Relaxed structures: P4/mmm FePd(001) on R-3m Ba3P2O8(01-15)

8 cells of FePd(001) on 1 of Ba3P2O8(01-15), with [010] along [2-1-10]; the film is strained by +3.2% and −1.4% in the plane and −1.0% along its normal. The learned potential PET-MAD placed the film on the substrate, for up to three pairs of terminations. DFT then relaxed up to 6 Å on each side of the interface, with the rest of the substrate held and the rest of the film rigid, and the same atoms of each slab alone.

The strained slab of P4/mmm FePd(001) alone (32 Fe and 32 Pd atoms), relaxed in r2SCAN+rVV10:
64
Lattice="5.575 0 0 -2.7875 10.644 0 0 0 25.92" pbc="T T F"
Fe 1.393 1.526 6.529
Fe 4.181 1.526 6.529
Fe 1.393 4.187 6.529
Fe 4.181 4.187 6.529
Fe -1.395 6.848 6.529
Fe 1.393 6.848 6.529
Fe -1.395 9.509 6.529
Fe 1.393 9.509 6.529
Pd -0.001 0.196 8.344
Pd 2.787 0.196 8.344
Pd -0.001 2.857 8.344
Pd 2.787 2.857 8.344
Pd -0.001 5.518 8.344
Pd 2.787 5.518 8.344
Pd -0.001 8.178 8.344
Pd 2.787 8.178 8.344
Fe 1.393 1.526 10.199
Fe 4.181 1.526 10.199
Fe 1.393 4.187 10.199
Fe 4.18 4.187 10.199
Fe -1.395 6.848 10.199
Fe 1.393 6.848 10.199
Fe -1.395 9.509 10.199
Fe 1.393 9.509 10.199
Pd -0.001 0.195 12.039
Pd 2.787 0.195 12.039
Pd -0.001 2.856 12.039
Pd 2.787 2.856 12.039
Pd -0.001 5.517 12.039
Pd 2.787 5.517 12.039
Pd -0.001 8.178 12.039
Pd 2.787 8.178 12.039
Fe 1.393 1.526 13.881
Fe 4.181 1.526 13.881
Fe 1.393 4.187 13.881
Fe 4.18 4.187 13.881
Fe -1.395 6.848 13.881
Fe 1.393 6.848 13.881
Fe -1.395 9.509 13.881
Fe 1.393 9.509 13.881
Pd -0.001 0.195 15.723
Pd 2.787 0.195 15.723
Pd -0.001 2.856 15.723
Pd 2.787 2.856 15.723
Pd -0.001 5.517 15.723
Pd 2.787 5.517 15.723
Pd -0.001 8.178 15.723
Pd 2.787 8.178 15.723
Fe 1.393 1.526 17.566
Fe 4.181 1.526 17.566
Fe 1.393 4.187 17.566
Fe 4.18 4.187 17.566
Fe -1.395 6.848 17.566
Fe 1.393 6.848 17.566
Fe -1.395 9.509 17.566
Fe 1.393 9.509 17.566
Pd -0.001 0.195 19.408
Pd 2.787 0.195 19.408
Pd -0.001 2.856 19.408
Pd 2.787 2.856 19.408
Pd -0.001 5.517 19.408
Pd 2.787 5.517 19.408
Pd -0.001 8.178 19.408
Pd 2.787 8.178 19.408

The strained slab of P4/mmm FePd(001) alone (32 Fe and 32 Pd atoms), relaxed in r2SCAN+rVV10:
64
Lattice="5.575 0 0 -2.7875 10.644 0 0 0 25.92" pbc="T T F"
Pd 1.443 0.863 6.591
Pd 4.23 0.863 6.591
Pd 1.443 3.524 6.591
Pd 4.23 3.524 6.591
Pd -1.345 6.185 6.591
Pd 1.443 6.185 6.591
Pd -1.345 8.846 6.591
Pd 1.443 8.846 6.591
Fe 0.049 2.194 8.343
Fe 2.836 2.194 8.343
Fe 0.049 4.855 8.343
Fe 2.836 4.855 8.343
Fe 0.049 7.516 8.343
Fe 2.836 7.516 8.343
Fe 0.049 10.177 8.343
Fe 2.836 10.177 8.343
Pd 1.443 0.863 10.206
Pd 4.23 0.863 10.206
Pd 1.443 3.524 10.206
Pd 4.23 3.524 10.206
Pd -1.345 6.185 10.206
Pd 1.443 6.185 10.206
Pd -1.345 8.846 10.206
Pd 1.443 8.846 10.206
Fe 0.049 2.194 12.039
Fe 2.837 2.194 12.039
Fe 0.049 4.855 12.039
Fe 2.837 4.855 12.039
Fe 0.049 7.516 12.039
Fe 2.837 7.516 12.039
Fe 0.049 10.177 12.039
Fe 2.837 10.177 12.039
Pd 1.443 0.863 13.881
Pd 4.23 0.863 13.881
Pd 1.443 3.524 13.881
Pd 4.23 3.524 13.881
Pd -1.345 6.185 13.881
Pd 1.443 6.185 13.881
Pd -1.345 8.846 13.881
Pd 1.443 8.846 13.881
Fe 0.049 2.194 15.723
Fe 2.837 2.194 15.723
Fe 0.049 4.855 15.723
Fe 2.837 4.855 15.723
Fe 0.049 7.516 15.723
Fe 2.837 7.516 15.723
Fe 0.049 10.177 15.723
Fe 2.837 10.177 15.723
Pd 1.443 0.863 17.566
Pd 4.23 0.863 17.566
Pd 1.443 3.524 17.566
Pd 4.23 3.524 17.566
Pd -1.345 6.185 17.566
Pd 1.443 6.185 17.566
Pd -1.345 8.846 17.566
Pd 1.443 8.846 17.566
Fe 0.049 2.194 19.408
Fe 2.837 2.194 19.408
Fe 0.049 4.855 19.408
Fe 2.837 4.855 19.408
Fe 0.049 7.516 19.408
Fe 2.837 7.516 19.408
Fe 0.049 10.177 19.408
Fe 2.837 10.177 19.408
